Relaxed structures: Cmc21 BaZnF4(010) on I-42d CuInSe2(110)

2 cells of BaZnF4(010) on 1 of CuInSe2(110), with [101] along [1-11]; the film is strained by +0.7% and −2.9% in the plane and +1.4% along its normal. The learned potential PET-MAD placed the film on the substrate, for up to three pairs of terminations. DFT then relaxed up to 6 Å on each side of the interface, with the rest of the substrate held and the rest of the film rigid, and the same atoms of each slab alone.

The interface (12 Ba, 11 Cu, 48 F, 11 In, 22 Se and 12 Zn atoms), relaxed in r2SCAN+rVV10:
116
Lattice="7.1032 0 0 -2.3901 6.689 0 0 0 56" pbc="T T F"
Se 2.552 0.927 6.556
Se 4.715 4.078 6.722
Cu 2.667 3.074 7.444
In -1.908 6.515 7.427
Cu 3.309 0.126 8.665
Se 1.193 4.343 8.768
In 5.916 3.265 8.869
Se 5.732 0.689 9
Se 2.285 0.762 10.768
In 2.359 3.377 10.892
Cu 4.705 6.684 10.875
Se 4.801 4.273 11.026
Se 5.988 0.937 12.816
In 3.552 0 12.94
Cu -1.195 3.345 12.94
Se 1.099 4.08 13.063
Se 4.65 4.08 14.862
In 0 0 14.986
Cu 2.357 3.345 14.986
Se 2.436 0.937 15.109
Se 1.241 4.282 16.908
Cu 3.552 0 17.031
In -1.195 3.345 17.031
Se 5.845 0.735 17.155
Se 2.294 0.735 18.953
Cu 0 0 19.077
In 2.357 3.345 19.077
Se 4.793 4.282 19.201
Se 5.988 0.937 20.999
In 3.552 0 21.123
Cu -1.195 3.345 21.123
Se 1.099 4.08 21.246
Se 4.646 4.094 23.011
In 7.093 0.008 23.173
Cu 2.352 3.352 23.182
Se 2.425 0.939 23.298
In -1.122 3.361 25.12
Se 1.292 4.33 25.122
Cu 3.396 0.052 25.324
Se 5.747 0.77 25.287
Cu -2.131 6.626 26.732
In 2.615 3.149 27.038
Se 4.887 4.316 27.264
Se 2.358 0.667 27.372
F 1.815 3.876 29.009
F 6.308 0.264 29.193
F 4.071 2.256 29.77
Ba -0.571 2.804 29.829
F -0.744 5.314 29.891
Ba 1.527 6.412 30.239
Zn -2.118 6.353 30.744
F 1.536 1.389 30.776
Zn 2.69 3.124 30.788
F 3.645 4.861 31.175
F 5.986 0.896 31.715
F 1.091 4.024 31.659
F 3.448 2.429 32.5
F -1.24 5.913 32.504
F 1.451 6.419 33.128
F -0.992 3.166 33.238
Zn 0.248 4.754 33.347
Zn 5.026 1.444 33.365
Ba 1.63 1.3 34.227
Ba 3.971 4.663 34.179
F 6.269 0.544 34.567
F 1.522 3.889 34.567
F 4.04 2.1 34.978
F -0.707 5.444 34.978
F 0.488 2.096 36.439
F 2.845 5.441 36.439
F 2.718 0.545 36.851
F 5.075 3.889 36.851
Ba 5.173 1.307 37.218
Ba 0.427 4.652 37.218
Zn 1.451 1.419 38.063
Zn 3.808 4.763 38.063
F 2.587 3.123 38.238
F -2.16 6.468 38.238
F -0.083 2.503 38.922
F 2.273 5.847 38.922
F 2.291 0.826 39.755
F 4.648 4.171 39.755
F 4.963 1.451 40.442
F 0.217 4.795 40.442
Zn -0.92 3.093 40.618
Zn 1.436 6.438 40.618
Ba 2.8 2.98 41.46
Ba -1.947 6.325 41.46
F 0.344 2.217 41.83
F 2.701 5.561 41.83
F 2.862 0.427 42.24
F 5.218 3.772 42.24
F 6.413 0.424 43.701
F 1.666 3.768 43.701
F 3.897 2.217 44.113
F -0.85 5.562 44.113
Ba -0.751 2.979 44.481
Ba 1.605 6.324 44.481
Zn 2.629 3.099 45.308
Zn -2.117 6.444 45.308
F 1.414 1.454 45.521
F 3.771 4.799 45.521
F 5.883 0.808 46.23
F 1.137 4.153 46.23
F 3.58 2.431 46.905
F -1.166 5.776 46.905
F -0.891 3.08 47.739
F 1.465 6.425 47.739
Zn 5.071 1.381 47.998
Zn 0.325 4.726 47.998
Ba 1.674 1.271 48.51
Ba 4.03 4.616 48.51
F 6.404 0.442 49.046
F 1.657 3.786 49.046
F 3.999 2.136 49.449
F -0.747 5.48 49.449

The strained slab of Cmc21 BaZnF4(010) alone (12 Ba, 48 F and 12 Zn atoms), relaxed in r2SCAN+rVV10:
72
Lattice="7.1032 0 0 -2.3901 6.689 0 0 0 33.6" pbc="T T F"
F 6.357 0.487 6.693
F 1.61 3.83 6.693
F 4.027 2.128 7.08
F -0.72 5.472 7.079
Ba -0.706 2.96 7.645
Ba 1.648 6.307 7.639
Zn 2.696 3.066 8.127
Zn -2.051 6.41 8.127
F 1.488 1.414 8.396
F 3.842 4.76 8.396
F 5.968 0.758 9.245
F 1.224 4.105 9.246
F 3.528 2.48 9.887
F -1.219 5.824 9.888
F -0.951 3.132 10.61
F 1.406 6.477 10.616
Zn 5.009 1.435 10.838
Zn 0.262 4.779 10.839
Ba 1.62 1.321 11.62
Ba 3.972 4.668 11.612
F 6.277 0.549 12.025
F 1.531 3.893 12.025
F 4.048 2.104 12.436
F -0.698 5.448 12.436
F 0.496 2.1 13.897
F 2.853 5.445 13.897
F 2.727 0.549 14.309
F 5.083 3.894 14.309
Ba 5.182 1.312 14.677
Ba 0.435 4.656 14.677
Zn 1.459 1.423 15.521
Zn 3.816 4.768 15.521
F 2.595 3.128 15.696
F -2.152 6.472 15.696
F -0.075 2.507 16.381
F 2.282 5.851 16.381
F 2.3 0.831 17.214
F 4.656 4.175 17.214
F 4.971 1.455 17.9
F 0.225 4.8 17.9
Zn -0.912 3.097 18.076
Zn 1.444 6.442 18.076
Ba 2.808 2.984 18.918
Ba -1.938 6.329 18.918
F 0.352 2.221 19.288
F 2.709 5.566 19.288
F 2.87 0.432 19.698
F 5.227 3.776 19.698
F 6.421 0.428 21.16
F 1.675 3.773 21.16
F 3.905 2.222 21.572
F -0.842 5.566 21.572
Ba -0.743 2.984 21.939
Ba 1.613 6.328 21.939
Zn 2.638 3.104 22.766
Zn -2.109 6.448 22.766
F 1.422 1.459 22.979
F 3.779 4.803 22.979
F 5.891 0.812 23.689
F 1.145 4.157 23.689
F 3.588 2.436 24.363
F -1.158 5.78 24.363
F -0.883 3.084 25.197
F 1.474 6.429 25.197
Zn 5.079 1.385 25.456
Zn 0.333 4.73 25.456
Ba 1.682 1.276 25.968
Ba 4.038 4.62 25.968
F 6.412 0.446 26.505
F 1.665 3.79 26.505
F 4.007 2.14 26.907
F -0.739 5.485 26.907
